Relaxed structures: R-3m Sb2Te3(0001) on P42/mnm SnO2(101)

7 cells of Sb2Te3(0001) on 4 of SnO2(101), with [1-540] along [1-2-1]; the film is strained by +1.2% and −3.1% in the plane and +1.0% along its normal. The learned potential PET-MAD placed the film on the substrate, for up to three pairs of terminations. DFT then relaxed up to 6 Å on each side of the interface, with the rest of the substrate held and the rest of the film rigid, and the same atoms of each slab alone.

The strained slab of R-3m Sb2Te3(0001) alone (42 Sb and 63 Te atoms), relaxed in r2SCAN+rVV10:
105
Lattice="9.5039 5.7317 0 -9.5039 5.7317 0 0 0 43.2" pbc="T T F"
Te -2.013 3.416 7.424
Te 2.061 4.228 7.423
Te 6.137 5.049 7.423
Te -8.798 5.873 7.42
Te -4.729 6.692 7.419
Te -0.654 7.505 7.422
Te 3.42 8.325 7.421
Sb 0.272 2.571 9.133
Sb 4.349 3.39 9.131
Sb -6.512 5.03 9.131
Sb -2.445 5.851 9.132
Sb 1.63 6.665 9.132
Sb 5.706 7.486 9.135
Sb -1.082 9.944 9.13
Te 2.557 1.709 11.125
Te -4.23 4.169 11.128
Te -0.161 4.984 11.124
Te 3.916 5.803 11.123
Te 7.992 6.621 11.125
Te -2.873 8.264 11.126
Te 1.198 9.083 11.123
Sb -1.936 3.293 13.108
Sb 2.138 4.112 13.108
Sb 6.211 4.931 13.108
Sb -8.724 5.75 13.108
Sb -4.651 6.569 13.108
Sb -0.578 7.387 13.108
Sb 3.495 8.206 13.108
Te 0.336 2.46 14.828
Te 4.409 3.278 14.828
Te -6.452 4.916 14.828
Te -2.379 5.735 14.828
Te 1.694 6.554 14.828
Te 5.767 7.372 14.828
Te -1.022 9.829 14.828
Te 2.55 1.717 17.895
Te -4.238 4.173 17.895
Te -0.165 4.992 17.895
Te 3.908 5.811 17.895
Te 7.981 6.629 17.895
Te -2.881 8.267 17.895
Te 1.192 9.086 17.895
Sb -1.961 3.342 19.609
Sb 2.112 4.161 19.609
Sb 6.185 4.98 19.609
Sb -8.749 5.799 19.609
Sb -4.676 6.618 19.609
Sb -0.603 7.436 19.609
Sb 3.47 8.255 19.609
Te 0.313 2.498 21.602
Te 4.386 3.317 21.602
Te -6.475 4.954 21.602
Te -2.402 5.773 21.602
Te 1.671 6.592 21.602
Te 5.744 7.411 21.602
Te -1.045 9.867 21.602
Sb 2.59 1.656 23.593
Sb -4.198 4.112 23.593
Sb -0.125 4.931 23.593
Sb 3.948 5.75 23.593
Sb 8.021 6.569 23.593
Sb -2.841 8.206 23.593
Sb 1.232 9.025 23.593
Te -1.927 3.278 25.312
Te 2.146 4.097 25.312
Te 6.219 4.916 25.312
Te -8.715 5.735 25.312
Te -4.642 6.554 25.312
Te -0.569 7.372 25.312
Te 3.504 8.191 25.312
Te 0.287 2.535 28.38
Te 4.36 3.354 28.38
Te -6.501 4.992 28.38
Te -2.428 5.811 28.38
Te 1.645 6.63 28.38
Te 5.718 7.448 28.38
Te -1.07 9.905 28.38
Sb 2.565 1.705 30.094
Sb -4.224 4.161 30.094
Sb -0.151 4.98 30.094
Sb 3.922 5.799 30.094
Sb 7.996 6.618 30.094
Sb -2.866 8.255 30.094
Sb 1.207 9.074 30.094
Te -1.933 3.291 32.08
Te 2.14 4.11 32.08
Te 6.213 4.929 32.08
Te -8.721 5.748 32.08
Te -4.648 6.566 32.08
Te -0.575 7.385 32.08
Te 3.498 8.204 32.08
Sb 0.358 2.43 34.071
Sb 4.432 3.248 34.071
Sb -6.43 4.886 34.071
Sb -2.357 5.705 34.071
Sb 1.716 6.524 34.071
Sb 5.789 7.343 34.071
Sb -0.999 9.799 34.071
Te -4.151 4.043 35.781
Te -0.078 4.862 35.781
Te 3.995 5.681 35.781
Te 8.069 6.499 35.781
Te -6.866 7.318 35.781
Te -2.793 8.137 35.781
Te 1.28 8.956 35.781
